Relaxed point defects in CsSmP2S6 (P21)

Each is one defect in a periodic cell, named by the atoms that it adds and removes. Nearby atoms may have rearranged, and its site needn't be the most stable one. Unless it was free, the lattice is the bulk crystal's, which may come from another functional.

One S vacancy (Cs6P12S35Sm6, charge -3, atomic moments summing to 0.5 μB), relaxed in r2SCAN:
59
Lattice="6.6086 7.404 -0.4612 5.5503 0 10.658 13.2171 -7.404 -0.9224" pbc="T T T"
Sm 17.734 -2.132 -1.15
S 7.491 -3.004 -0.491
Sm 8.496 1.535 -0.521
S 5.792 0.728 -0.273
S 7.427 4.335 -0.32
Sm 4.791 -2.018 -0.229
Sm 1.905 1.724 -0.106
S 16.394 -3.828 0.34
S 16.132 -0.444 0.64
S 10.586 -4.322 0.749
P 12.034 -5.772 0.81
P 12.192 1.574 0.801
S 9.827 -0.762 0.861
S 10.666 2.929 0.925
S 19.143 -1.475 1.434
S 13.774 -5.056 1.454
S 13.936 2.228 1.502
S 3.135 -0.541 1.607
P 17.832 0.025 1.65
S 12.865 -1.588 1.658
P 5.75 1.646 1.657
P 11.457 -0.196 1.945
S 7.745 1.683 2.197
S 6.054 -1.767 2.379
P 4.869 -0.16 2.678
S 17.62 0.684 3.514
Cs 17.504 -3.547 3.76
S 11.127 0.355 3.835
Cs 10.939 -3.247 4.285
Cs 20.955 0.19 4.37
Cs 10.91 3.936 4.536
S 4.529 0.268 4.607
Cs 14.461 0.391 4.829
S 14.298 -3.129 5.195
S 14.354 4.197 5.39
Cs 7.907 0.395 5.555
S 7.62 4.093 5.727
P 20.579 -3.742 6.763
S 19.328 2.164 6.841
S 18.06 -1.568 6.979
S 19.287 -5.263 7.091
P 14.059 -3.779 7.056
P 14.082 3.563 7.256
S 12.75 2.088 7.475
S 11.477 -1.466 7.713
S 11.516 5.844 7.747
S 15.758 -4.327 8.047
S 21.259 -0.78 7.978
P 19.635 -2.153 8.167
P 13.263 -2.12 8.339
S 14.774 -0.736 8.312
S 15.763 3.059 8.3
P 13.231 5.207 8.508
S 9.128 3.073 8.579
S 8.138 -0.804 8.962
Sm 20.711 1.635 9.471
Sm 17.144 -2.042 9.599
S 17.97 0.803 9.586
S 17.823 -6.714 9.687

One interstitial Cs atom (Cs7P12S36Sm6, charge +1), loosely relaxed in r2SCAN:
61
Lattice="6.6086 7.404 -0.4612 5.5503 0 10.658 13.2171 -7.404 -0.9224" pbc="T T T"
S 14.077 -3.031 -0.88
S 7.527 -2.93 -0.4
S 7.553 4.499 -0.418
Sm 4.761 -2.074 -0.316
S 16.292 -0.443 0.27
P 12.125 -5.856 0.829
S 10.664 -4.43 0.899
P 12.081 1.577 0.883
S 10.615 3.004 0.916
S 9.51 -0.56 1
S 4.04 2.948 1.342
S 19.093 -1.652 1.411
P 5.525 1.54 1.368
S 3.02 -0.66 1.485
S 13.917 -5.392 1.571
P 17.856 -0.098 1.574
S 13.863 2.154 1.572
S 12.406 -1.578 1.839
P 11.147 -0.046 2.103
S 7.267 2.216 2.052
S 6.037 -1.581 2.309
Cs 15.349 -2.584 2.426
P 4.674 -0.146 2.579
S 17.416 0.446 3.42
S 10.91 0.525 3.971
Cs 20.856 0.268 4.355
S 4.316 0.403 4.444
Cs 11.034 4.033 4.44
Cs 17.888 -3.719 4.487
Cs 10.978 -3.42 4.545
Cs 14.254 0.445 4.945
Cs 7.729 0.235 5.221
S 14.375 4.141 5.295
S 14.402 -3.179 5.368
S 7.917 4.212 5.814
S 19.331 2.168 6.976
P 14.088 -3.798 7.218
P 14.099 3.599 7.175
S 18.141 -1.521 7.261
S 12.708 2.196 7.496
S 11.515 -1.487 7.706
P 7.594 3.589 7.658
S 11.576 5.948 7.663
P 19.912 -2.151 7.942
S 21.362 -0.717 7.873
S 6.292 2.082 7.904
S 15.77 -4.327 8.249
S 15.773 3.063 8.227
S 14.768 -0.691 8.338
P 13.279 -2.092 8.397
P 13.331 5.311 8.37
S 9.246 3.089 8.743
S 8.243 -0.725 8.773
S 17.954 -6.68 9.638
Sm 20.578 1.709 9.567
S 17.86 0.719 9.694
Sm 16.851 -2.045 9.865
Sm 14.011 1.689 10.057
S 11.298 0.699 10.173
Sm 10.368 5.364 10.245
Sm 7.506 1.58 10.495

One interstitial Sm atom (Cs6P12S36Sm7, charge +3), loosely relaxed in r2SCAN:
61
Lattice="6.6086 7.404 -0.4612 5.5503 0 10.658 13.2171 -7.404 -0.9224" pbc="T T T"
S 13.956 -3.168 -0.938
Sm 8.433 1.711 -0.57
S 7.595 -2.913 -0.466
S 7.578 4.509 -0.373
Sm 4.789 -2.053 -0.297
S 16.222 -0.597 0.51
P 12.017 -5.878 0.874
S 10.592 -4.446 0.935
P 12.163 1.562 0.85
S 10.673 2.953 0.926
S 9.593 -0.59 1.078
S 19.206 -1.641 1.406
S 3.007 -0.671 1.546
P 5.474 1.578 1.465
S 13.942 2.162 1.501
S 3.879 3.029 1.462
S 13.863 -5.426 1.645
Sm 14.882 -2.828 1.588
P 17.906 -0.179 1.711
S 12.489 -1.665 1.871
P 11.238 -0.023 2.133
S 7.193 2.303 2.117
S 6.064 -1.515 2.292
P 4.654 -0.143 2.646
S 17.54 0.382 3.545
S 11.065 0.482 4.005
Cs 17.811 -3.59 4.335
Cs 20.971 0.231 4.433
S 4.356 0.396 4.514
Cs 11.052 4.036 4.451
Cs 10.937 -3.401 4.627
Cs 14.394 0.53 4.973
S 14.416 -3.07 5.19
Cs 7.805 0.259 5.219
S 14.362 4.159 5.344
S 7.908 4.152 5.807
S 19.371 2.241 6.871
P 14.118 -3.712 7.061
S 18.16 -1.482 7.246
P 14.097 3.592 7.212
S 12.705 2.191 7.543
P 7.573 3.551 7.645
S 11.518 -1.412 7.734
S 11.574 5.961 7.724
P 19.914 -2.14 7.894
S 6.243 2.079 7.896
S 21.384 -0.747 7.969
S 15.791 -4.273 8.118
P 13.304 -2.043 8.334
S 14.785 -0.628 8.331
S 15.766 3.075 8.289
P 13.334 5.303 8.4
S 8.265 -0.745 8.777
S 9.206 3.084 8.781
Sm 20.577 1.746 9.464
S 17.872 -6.67 9.682
S 17.919 0.651 9.682
Sm 16.749 -2.058 9.814
S 11.17 0.846 10.232
Sm 10.427 5.328 10.267
Sm 7.524 1.47 10.44

One interstitial Sm atom (Cs6P12S36Sm7, charge +2, atomic moments summing to 0.5 μB), loosely relaxed in r2SCAN:
61
Lattice="6.6086 7.404 -0.4612 5.5503 0 10.658 13.2171 -7.404 -0.9224" pbc="T T T"
S 13.954 -3.129 -0.908
Sm 8.447 1.712 -0.564
S 7.577 -2.939 -0.449
S 7.564 4.503 -0.379
Sm 4.79 -2.046 -0.299
S 16.227 -0.597 0.506
P 12.068 -5.887 0.896
S 10.618 -4.464 0.931
P 12.16 1.567 0.863
S 10.677 2.975 0.926
S 9.571 -0.543 1.071
S 19.202 -1.649 1.412
P 5.477 1.587 1.433
S 3.913 3.015 1.414
S 3.014 -0.655 1.526
S 13.94 2.162 1.524
Sm 14.864 -2.79 1.587
S 13.911 -5.425 1.677
P 17.912 -0.169 1.712
S 12.398 -1.703 1.864
P 11.223 -0.012 2.143
S 7.205 2.291 2.1
S 6.061 -1.51 2.295
P 4.658 -0.123 2.625
S 17.552 0.38 3.559
S 11.049 0.512 4.017
Cs 17.782 -3.526 4.275
Cs 20.963 0.225 4.415
S 4.354 0.428 4.491
Cs 11.061 4.053 4.452
Cs 10.951 -3.443 4.624
Cs 14.4 0.495 4.976
S 14.41 -3.098 5.227
Cs 7.794 0.271 5.223
S 14.373 4.163 5.342
S 7.905 4.12 5.764
S 19.375 2.21 6.9
P 14.118 -3.74 7.094
S 18.144 -1.475 7.226
P 14.101 3.598 7.212
S 12.719 2.187 7.533
P 7.558 3.566 7.62
S 11.521 -1.436 7.732
S 11.569 5.951 7.716
P 19.907 -2.132 7.869
S 21.396 -0.742 7.932
S 6.223 2.098 7.881
S 15.793 -4.29 8.15
S 15.772 3.08 8.285
P 13.302 -2.068 8.356
S 14.779 -0.65 8.352
P 13.328 5.306 8.402
S 8.248 -0.732 8.787
S 9.194 3.092 8.757
Sm 20.612 1.694 9.5
S 17.899 -6.692 9.699
S 17.916 0.661 9.696
Sm 16.783 -2.073 9.845
S 11.209 0.82 10.213
Sm 10.391 5.334 10.283
Sm 7.49 1.521 10.451

One interstitial P atom (Cs6P13S36Sm6, charge +1), loosely relaxed in r2SCAN:
61
Lattice="6.6086 7.404 -0.4612 5.5503 0 10.658 13.2171 -7.404 -0.9224" pbc="T T T"
Sm 17.866 -2.024 -1.196
Sm 15.091 1.718 -0.961
S 14.268 -2.853 -0.889
Sm 11.516 -2.059 -0.798
Sm 8.335 1.547 -0.539
S 7.179 -2.96 -0.395
S 7.396 4.353 -0.332
Sm 1.852 1.701 -0.066
Sm 4.365 -2.101 -0.035
S 16.18 -0.502 0.629
P 12.081 -5.756 0.878
S 10.582 -4.339 0.912
P 12.073 1.574 0.899
S 9.665 -0.712 0.97
S 10.488 2.864 1.038
S 19.194 -1.489 1.305
P 5.433 1.545 1.429
S 3.989 2.999 1.477
S 13.814 -5.07 1.571
S 13.805 2.289 1.593
P 17.888 -0.014 1.66
S 12.724 -1.552 1.785
S 2.858 -0.517 1.772
P 11.313 -0.166 2.075
S 7.231 2.115 2.085
S 5.884 -1.604 2.388
P 4.631 -0.081 2.731
S 17.702 0.555 3.54
Cs 17.974 -3.332 3.932
S 11.014 0.374 3.95
Cs 21.08 -0.105 3.977
Cs 11.151 -3.287 4.359
Cs 11.146 3.908 4.539
S 4.503 0.54 4.595
Cs 14.477 0.625 4.598
S 14.891 -4.147 4.93
Cs 7.847 0.288 5.398
S 14.48 4.167 5.444
S 7.994 4.036 5.8
P 14.608 -3.779 6.816
S 19.393 -5.198 7.042
P 13.884 -1.698 7.061
S 18.186 -1.504 7.213
P 14.061 3.551 7.276
S 12.675 -4.594 7.397
S 12.719 2.069 7.465
P 7.594 3.581 7.676
S 21.371 -0.558 7.829
S 11.395 5.827 7.762
P 19.98 -2.065 7.878
S 10.726 -1.694 7.89
S 15.872 -4.386 8.275
P 12.378 -2.659 8.311
S 15.121 -0.632 8.267
S 15.652 3.016 8.451
P 13.149 5.223 8.48
S 9.21 3.062 8.811
S 7.952 -0.706 8.998
S 17.872 -6.628 9.708
S 17.93 0.789 9.681
S 11.128 0.649 10.252

One interstitial P atom (Cs6P13S36Sm6, charge +3), loosely relaxed in r2SCAN:
61
Lattice="6.6086 7.404 -0.4612 5.5503 0 10.658 13.2171 -7.404 -0.9224" pbc="T T T"
S 14.134 -2.995 -0.824
Sm 8.406 1.682 -0.583
S 7.576 -2.891 -0.44
S 7.549 4.475 -0.367
Sm 4.767 -2.052 -0.293
Sm 1.961 1.475 -0.085
S 16 -0.508 0.448
P 12.171 1.585 0.83
P 12.018 -5.91 0.863
S 10.554 -4.495 0.908
S 10.648 2.92 0.937
P 14.804 -2.122 1.098
S 9.732 -0.752 1.196
S 19.067 -1.725 1.413
P 5.482 1.548 1.412
S 13.935 2.204 1.486
S 3.953 2.941 1.452
S 13.774 -5.322 1.594
S 3.02 -0.698 1.574
S 12.76 -1.725 1.808
P 17.902 -0.187 1.767
P 11.372 -0.024 2.123
S 7.25 2.208 2.057
S 6.071 -1.591 2.281
P 4.709 -0.17 2.629
S 17.555 0.373 3.588
S 11.235 0.387 4.015
Cs 17.609 -3.581 4.188
Cs 21.021 0.305 4.334
Cs 10.947 -3.398 4.533
S 4.442 0.362 4.507
Cs 11.007 4.023 4.491
Cs 14.488 0.48 5.039
S 14.342 -3.096 5.228
Cs 7.843 0.317 5.286
S 14.371 4.172 5.348
S 7.768 4.127 5.841
S 19.322 2.24 6.898
P 14.07 -3.708 7.076
S 19.316 -5.184 7.197
P 14.097 3.594 7.21
S 18.171 -1.474 7.279
S 12.715 2.177 7.526
S 11.502 -1.422 7.716
P 7.515 3.569 7.706
S 11.534 5.907 7.728
P 19.974 -2.024 7.871
S 21.456 -0.666 7.888
S 15.76 -4.269 8.126
P 13.274 -2.05 8.348
S 15.757 3.073 8.298
S 14.785 -0.651 8.374
P 13.307 5.289 8.412
S 8.201 -0.721 8.816
S 9.173 3.016 8.757
Sm 20.531 1.799 9.428
S 17.815 -6.789 9.709
S 17.906 0.627 9.686
Sm 16.739 -2.12 9.82
S 11.213 0.745 10.194
Sm 10.391 5.213 10.244

One interstitial P atom (Cs6P13S36Sm6, charge +5), relaxed in r2SCAN:
61
Lattice="6.6086 7.404 -0.4612 5.5503 0 10.658 13.2171 -7.404 -0.9224" pbc="T T T"
S 14.075 -2.912 -0.772
S 7.628 -2.796 -0.447
S 7.526 4.378 -0.406
Sm 1.815 1.528 -0.111
S 16.02 -0.489 0.386
P 12.021 -5.885 0.866
S 10.609 -4.42 0.918
P 12.215 1.611 0.874
S 10.69 2.966 0.947
P 14.788 -2.063 1.132
S 9.792 -0.75 1.116
P 5.747 1.871 1.074
S 19.026 -1.719 1.326
S 13.964 2.27 1.516
S 4.052 2.755 1.549
S 13.813 -5.379 1.585
S 2.971 -0.908 1.555
P 17.852 -0.182 1.709
P 11.386 -0.022 2.131
S 7.376 2.199 2.054
S 13.067 -1.515 2.192
S 6.079 -1.622 2.336
P 4.446 -0.714 2.858
S 17.489 0.327 3.538
S 11.089 0.292 4.023
Cs 17.552 -3.535 4.222
Cs 20.842 0.338 4.42
Cs 10.897 -3.46 4.504
S 4.262 0.169 4.553
Cs 10.966 3.751 4.745
Cs 14.433 0.482 4.934
S 14.264 -3.142 5.196
S 14.341 4.23 5.305
Cs 7.738 0.333 5.419
S 7.724 4.156 5.887
S 19.243 2.28 6.968
P 14.017 -3.718 7.051
S 19.269 -5.142 7.225
P 14.139 3.626 7.158
S 18.151 -1.423 7.266
S 12.819 2.158 7.518
S 11.504 -1.364 7.714
S 11.588 5.934 7.694
P 7.475 3.619 7.753
P 19.941 -1.961 7.897
S 21.431 -0.619 7.856
S 15.726 -4.272 8.08
S 14.843 -0.673 8.233
S 15.859 3.128 8.189
P 13.284 -2.021 8.304
P 13.33 5.27 8.418
S 9.126 3.077 8.841
S 8.215 -0.716 8.905
Sm 20.541 1.836 9.454
S 17.778 -6.709 9.669
Sm 16.718 -2.149 9.72
S 17.909 0.637 9.737
Sm 14.259 1.608 9.956
S 11.394 0.761 10.108
Sm 10.394 5.337 10.174
Sm 10.357 -2.139 10.286

One interstitial P atom (Cs6P13S36Sm6, charge -1), loosely relaxed in r2SCAN:
61
Lattice="6.6086 7.404 -0.4612 5.5503 0 10.658 13.2171 -7.404 -0.9224" pbc="T T T"
Sm 17.878 -2.034 -1.13
S 14.33 -2.899 -0.906
S 7.307 4.199 -0.368
S 7.192 -2.92 -0.332
S 5.27 0.706 -0.347
Sm 4.373 -2.173 -0.086
Sm 1.978 1.624 -0.076
S 16.196 -0.428 0.608
P 12.14 -5.753 0.841
S 10.669 -4.323 0.848
P 12.038 1.526 0.834
S 9.659 -0.813 0.854
S 10.41 2.757 0.93
S 19.189 -1.473 1.408
S 13.887 -5.102 1.537
P 5.321 1.531 1.51
S 13.727 2.287 1.569
S 3.941 3.042 1.614
P 17.892 0.036 1.652
S 12.703 -1.607 1.76
S 2.779 -0.62 1.787
P 11.28 -0.231 1.986
S 7.193 1.967 2.05
S 5.829 -1.607 2.399
P 4.52 -0.14 2.766
S 17.665 0.689 3.502
S 10.908 0.316 3.854
Cs 18 -3.42 4.042
Cs 20.921 0.161 4.361
Cs 11.114 3.808 4.415
Cs 14.429 0.415 4.459
Cs 11.228 -3.218 4.678
S 4.356 0.434 4.65
S 14.826 -3.781 4.972
Cs 7.777 0.2 5.393
S 14.411 4.096 5.4
S 8.061 4.091 5.794
P 14.413 -3.756 6.917
S 19.477 2.437 6.941
P 13.884 -1.622 7.147
S 18.369 -1.496 7.149
P 13.994 3.462 7.233
S 12.663 1.954 7.354
P 7.695 3.587 7.67
S 11.33 5.758 7.751
P 20.118 -2.081 7.885
S 15.505 -0.564 7.887
S 21.515 -0.6 7.891
S 6.289 2.189 7.943
S 10.813 -1.474 8.037
S 15.906 -4.264 8.244
S 15.583 2.965 8.397
P 13.066 5.11 8.465
S 9.299 3.048 8.806
P 12.668 -1.386 8.9
S 7.887 -0.847 8.985
Sm 20.602 1.919 9.545
S 17.968 0.759 9.632
S 17.965 -6.68 9.696
Sm 17.117 -2.054 9.717
Sm 13.789 1.292 9.946

One interstitial P atom (Cs6P13S36Sm6, charge -3), relaxed in r2SCAN:
61
Lattice="6.6086 7.404 -0.4612 5.5503 0 10.658 13.2171 -7.404 -0.9224" pbc="T T T"
Sm 17.89 -2.16 -1.062
S 14.01 -2.725 -0.786
Sm 11.267 -2.124 -0.74
Sm 14.752 -5.454 -0.471
S 7.434 -3.042 -0.488
S 7.519 4.34 -0.474
S 16.11 -0.553 0.534
P 12.081 -5.847 0.814
S 10.484 -4.454 0.894
P 12.05 1.59 0.85
S 10.59 3.014 0.852
S 16.805 -3.913 0.967
S 9.532 -0.613 0.987
P 5.576 1.691 1.054
S 19.183 -1.479 1.437
S 3.033 -0.444 1.399
P 17.788 -0.028 1.6
S 13.815 2.192 1.555
S 12.525 -1.504 1.891
S 7.407 2.092 1.914
S 13.978 -4.439 1.965
P 11.171 -0.056 2.081
S 5.973 -1.57 2.179
P 15.437 -3.014 2.322
P 4.774 0.038 2.397
S 17.517 0.523 3.498
S 10.875 0.589 3.934
Cs 21.019 0.402 4.04
Cs 18.014 -3.492 4.282
S 4.499 0.53 4.315
Cs 11.083 4.121 4.341
Cs 11.133 -3.462 4.393
Cs 14.321 0.069 4.633
S 14.443 4.204 5.231
S 14.6 -3.363 5.289
Cs 7.74 0.368 5.365
S 8.112 4.041 6.048
S 19.426 2.024 6.896
P 14.153 -3.905 7.14
P 14.126 3.559 7.086
S 19.324 -5.243 7.165
S 18.123 -1.493 7.226
S 12.818 2.061 7.29
S 11.534 -1.639 7.534
S 11.453 5.715 7.66
S 21.42 -0.743 7.873
P 7.546 3.52 7.888
P 19.885 -2.082 7.968
S 15.809 3.053 8.14
S 15.788 -4.387 8.274
P 13.269 -2.232 8.316
S 14.768 -0.823 8.291
P 13.258 5.205 8.329
S 8.085 -0.769 8.77
S 9.059 2.97 9.159
Sm 20.645 1.593 9.577
S 17.711 -6.855 9.653
S 17.831 0.699 9.682
S 11.543 0.43 10.04
Sm 14.057 1.604 9.974
Sm 10.243 -2.032 10.253

One interstitial P atom (Cs6P13S36Sm6, charge +2, atomic moments summing to 0.5 μB), loosely relaxed in r2SCAN:
61
Lattice="6.6086 7.404 -0.4612 5.5503 0 10.658 13.2171 -7.404 -0.9224" pbc="T T T"
S 14.143 -2.919 -0.78
Sm 11.185 -2.042 -0.722
S 7.544 -2.879 -0.438
S 7.551 4.452 -0.382
Sm 4.751 -2.083 -0.303
Sm 1.976 1.497 -0.084
S 16.15 -0.447 0.423
P 12.079 -5.879 0.875
S 10.578 -4.504 0.926
P 12.082 1.566 0.888
S 10.604 2.97 0.933
P 15.295 -2.309 0.958
S 9.559 -0.605 1.079
S 19.113 -1.714 1.426
P 5.551 1.483 1.398
S 4.038 2.906 1.427
S 3.029 -0.686 1.547
S 13.869 2.188 1.524
S 13.834 -5.279 1.606
P 17.938 -0.163 1.738
S 12.536 -1.61 1.849
P 11.236 -0.083 2.137
S 7.297 2.166 2.061
S 6.049 -1.648 2.315
P 4.716 -0.196 2.622
S 17.527 0.383 3.557
S 10.988 0.468 4.005
Cs 17.644 -3.568 4.18
Cs 21.002 0.335 4.36
Cs 10.952 -3.361 4.51
S 4.413 0.367 4.488
Cs 10.995 3.998 4.486
Cs 14.313 0.389 4.886
S 14.373 -3.183 5.248
Cs 7.775 0.31 5.32
S 14.356 4.174 5.322
S 7.794 4.162 5.856
S 19.312 2.218 6.934
P 14.08 -3.749 7.112
S 19.353 -5.189 7.171
P 14.091 3.587 7.184
S 18.176 -1.521 7.325
S 12.722 2.163 7.497
S 11.499 -1.453 7.695
P 7.539 3.584 7.717
S 11.53 5.905 7.733
P 19.996 -2.027 7.902
S 21.455 -0.646 7.912
S 15.74 -4.281 8.21
P 13.274 -2.064 8.339
S 14.786 -0.675 8.323
S 15.766 3.077 8.252
P 13.304 5.277 8.405
S 8.194 -0.725 8.818
S 9.197 3.043 8.778
Sm 20.467 1.817 9.495
S 17.904 -6.759 9.72
S 17.835 0.687 9.697
Sm 14.021 1.652 10.059
S 11.285 0.681 10.184
Sm 10.405 5.25 10.284

One interstitial P atom (Cs6P13S36Sm6, charge -2, atomic moments summing to 0.5 μB), relaxed in r2SCAN:
61
Lattice="6.6086 7.404 -0.4612 5.5503 0 10.658 13.2171 -7.404 -0.9224" pbc="T T T"
Sm 17.928 -2.122 -1.104
S 13.973 -2.801 -0.785
Sm 11.244 -2.101 -0.763
Sm 14.82 -5.528 -0.56
S 7.439 -3.039 -0.499
S 7.521 4.36 -0.454
S 16.116 -0.556 0.548
P 12.012 -5.831 0.827
P 12.054 1.586 0.844
S 10.46 -4.431 0.883
S 16.834 -3.923 0.877
S 10.596 3.008 0.856
S 9.539 -0.611 0.99
P 5.606 1.657 1.042
S 19.191 -1.459 1.425
S 3.039 -0.451 1.417
S 13.822 2.187 1.538
P 17.783 -0.029 1.619
S 12.512 -1.536 1.868
S 7.418 2.092 1.911
S 14.102 -4.565 2.041
P 11.184 -0.064 2.075
P 15.488 -3.057 2.225
S 5.972 -1.585 2.194
P 4.79 0.032 2.408
S 17.526 0.518 3.512
S 10.895 0.572 3.928
Cs 21.038 0.318 4.164
Cs 18 -3.49 4.303
S 4.502 0.556 4.312
Cs 11.074 4.115 4.349
Cs 11.096 -3.446 4.404
Cs 14.306 0.152 4.674
S 14.427 4.22 5.242
S 14.535 -3.305 5.292
Cs 7.754 0.355 5.341
S 8.087 4.045 6.043
S 19.415 2.04 6.893
P 14.138 -3.887 7.132
P 14.115 3.585 7.098
S 19.353 -5.273 7.175
S 18.121 -1.507 7.224
S 12.797 2.1 7.318
S 11.514 -1.631 7.536
S 11.446 5.751 7.69
S 21.39 -0.763 7.912
P 7.553 3.511 7.88
P 19.866 -2.118 7.979
S 15.8 3.072 8.146
S 15.781 -4.377 8.247
P 13.253 -2.215 8.307
S 14.751 -0.805 8.278
P 13.256 5.231 8.351
S 8.074 -0.73 8.805
S 9.093 2.97 9.121
Sm 20.617 1.608 9.56
S 17.707 -6.797 9.653
S 17.829 0.701 9.668
S 11.555 0.415 10.032
Sm 14.065 1.613 9.971
Sm 10.24 -2.04 10.261

One interstitial P atom (Cs6P13S36Sm6, charge -4, atomic moments summing to 0.5 μB), relaxed in r2SCAN:
61
Lattice="6.6086 7.404 -0.4612 5.5503 0 10.658 13.2171 -7.404 -0.9224" pbc="T T T"
Sm 17.758 -2.082 -0.978
S 14.142 -2.583 -0.821
Sm 11.379 -2.158 -0.764
S 7.42 -3.044 -0.516
S 7.495 4.327 -0.472
Sm 14.675 -5.259 -0.336
P 11.999 -5.416 0.619
S 16.114 -0.483 0.778
P 12.126 1.59 0.817
S 10.645 3.003 0.804
S 16.732 -3.954 0.942
S 9.608 -0.615 0.945
S 10.314 -4.199 0.97
P 5.679 1.708 1.125
S 19.28 -1.33 1.313
S 3.101 -0.396 1.315
S 13.856 2.244 1.543
P 17.912 0.156 1.659
P 14.848 -3.551 1.907
S 12.567 -1.504 1.921
S 7.533 2.024 1.973
P 11.213 -0.04 2.059
S 5.982 -1.592 2.186
P 4.8 0.033 2.399
S 14.452 -5.497 2.477
S 17.667 0.418 3.653
S 10.888 0.623 3.906
Cs 17.73 -3.388 4.096
S 4.517 0.503 4.323
Cs 11.006 4.141 4.331
Cs 11.109 -3.536 4.446
Cs 21.064 -0.059 4.509
Cs 14.358 0.234 4.595
S 14.391 4.161 5.211
S 14.438 -3.185 5.26
Cs 7.733 0.307 5.374
S 7.928 3.847 5.949
S 19.465 2.085 6.899
P 14.138 -3.799 7.112
S 18.188 -1.465 7.086
P 14.097 3.534 7.082
S 19.257 -5.24 7.263
S 12.801 2.032 7.294
S 11.523 -1.561 7.551
S 11.447 5.738 7.68
S 21.48 -0.738 7.826
P 19.92 -2.062 7.869
P 7.506 3.47 7.874
S 15.833 -4.266 8.15
S 15.806 3.046 8.106
P 13.264 -2.168 8.329
S 14.786 -0.787 8.318
P 13.244 5.184 8.333
S 8.083 -0.811 8.749
S 9.095 2.984 9.052
S 23.878 0.715 9.168
Sm 20.855 1.586 9.54
S 17.968 0.698 9.666
Sm 14.098 1.606 9.98
S 11.572 0.486 10.079
Sm 10.262 -2.012 10.243

One interstitial S atom (Cs6P12S37Sm6, charge +2), loosely relaxed in r2SCAN:
61
Lattice="6.6086 7.404 -0.4612 5.5503 0 10.658 13.2171 -7.404 -0.9224" pbc="T T T"
S 14.095 -3.039 -0.937
S 7.52 -2.953 -0.439
S 7.499 4.45 -0.373
Sm 4.741 -2.069 -0.311
S 15.974 -0.626 0.563
P 12.013 -5.877 0.84
P 12.188 1.596 0.838
S 10.584 -4.425 0.877
S 10.631 2.896 0.945
S 9.931 -0.893 1.259
S 19.041 -1.651 1.383
P 5.466 1.516 1.372
S 3.951 2.907 1.398
S 2.994 -0.678 1.516
S 13.953 2.249 1.468
S 13.78 -5.317 1.553
S 12.905 -1.649 1.733
P 17.852 -0.111 1.718
S 7.24 2.164 2.033
S 14.859 -1.403 2.217
P 11.501 -0.028 2.186
S 6.03 -1.621 2.266
P 4.675 -0.186 2.589
S 17.528 0.46 3.549
Cs 17.601 -3.569 4.114
S 11.351 0.458 4.063
Cs 20.972 0.243 4.34
Cs 10.95 -3.354 4.492
S 4.415 0.359 4.466
Cs 11.008 4.04 4.491
S 14.342 -3.08 5.236
Cs 7.873 0.313 5.227
Cs 14.615 0.529 5.218
S 14.361 4.184 5.35
S 7.782 4.098 5.742
S 19.35 2.209 6.883
P 14.077 -3.721 7.081
S 18.17 -1.488 7.181
P 14.072 3.606 7.212
S 12.695 2.18 7.525
P 7.483 3.519 7.6
S 11.513 -1.442 7.706
S 11.487 5.877 7.735
P 19.915 -2.167 7.878
S 21.415 -0.764 7.912
S 6.119 2.089 7.907
S 15.77 -4.29 8.107
S 15.739 3.066 8.283
P 13.27 -2.085 8.374
P 13.265 5.285 8.419
S 14.78 -0.685 8.457
S 9.14 2.973 8.688
S 8.156 -0.73 8.817
Sm 20.586 1.746 9.435
S 17.729 -6.782 9.685
Sm 16.914 -2.153 9.696
S 17.919 0.658 9.684
Sm 13.945 1.676 10.065
S 11.239 0.698 10.164
Sm 10.286 5.155 10.254
Sm 7.391 1.55 10.5

One interstitial S atom (Cs6P12S37Sm6, charge -2), loosely relaxed in r2SCAN:
61
Lattice="6.6086 7.404 -0.4612 5.5503 0 10.658 13.2171 -7.404 -0.9224" pbc="T T T"
Sm 18.028 -1.988 -1.157
S 14.218 -2.942 -0.853
S 7.499 -3.005 -0.508
S 7.449 4.343 -0.446
S 16.292 -0.476 0.615
P 12.287 -5.764 0.771
S 10.745 -4.384 0.758
P 12.032 1.584 0.826
S 10.521 2.914 0.814
S 9.632 -0.732 0.911
S 14.017 -5.126 1.495
S 19.271 -1.434 1.51
S 2.984 -0.698 1.55
S 13.8 2.209 1.547
S 4.032 3.126 1.533
P 17.988 0.09 1.616
S 12.676 -1.557 1.754
P 11.261 -0.164 2.002
S 7.359 2.047 1.956
S 6.112 -1.566 2.161
P 5.421 1.952 2.567
P 4.642 -0.305 2.717
S 17.659 0.882 3.413
S 10.91 0.316 3.894
Cs 17.159 -2.35 4.193
Cs 10.818 -3.202 4.305
Cs 21.042 0.488 4.281
Cs 10.907 3.668 4.317
S 5.439 2.447 4.465
S 4.232 -0.476 4.642
Cs 14.277 0.378 4.764
S 14.17 -3.316 5.204
S 14.272 4.049 5.248
Cs 7.699 0.15 5.311
S 7.883 4.438 5.849
S 19.374 2.035 6.985
P 14.061 -3.894 7.096
P 13.956 3.453 7.119
S 18.249 -1.42 7.284
S 12.484 2.101 7.319
S 11.478 -1.706 7.534
P 7.658 3.727 7.661
S 11.488 5.914 7.7
P 20.013 -2.065 7.996
S 21.48 -0.633 7.952
S 6.443 2.171 7.968
S 15.788 -4.339 8.11
S 14.71 -0.78 8.239
S 15.557 2.849 8.193
P 13.246 -2.212 8.27
P 13.215 5.18 8.345
S 9.365 3.288 8.714
S 8.167 -0.895 8.75
S 18.104 -6.704 9.649
Sm 20.661 1.681 9.584
S 17.927 0.718 9.655
Sm 16.996 -2.046 9.786
Sm 13.51 1.463 9.945
S 10.897 0.661 10.016
Sm 10.343 -1.944 10.306
Sm 7.973 1.536 10.448
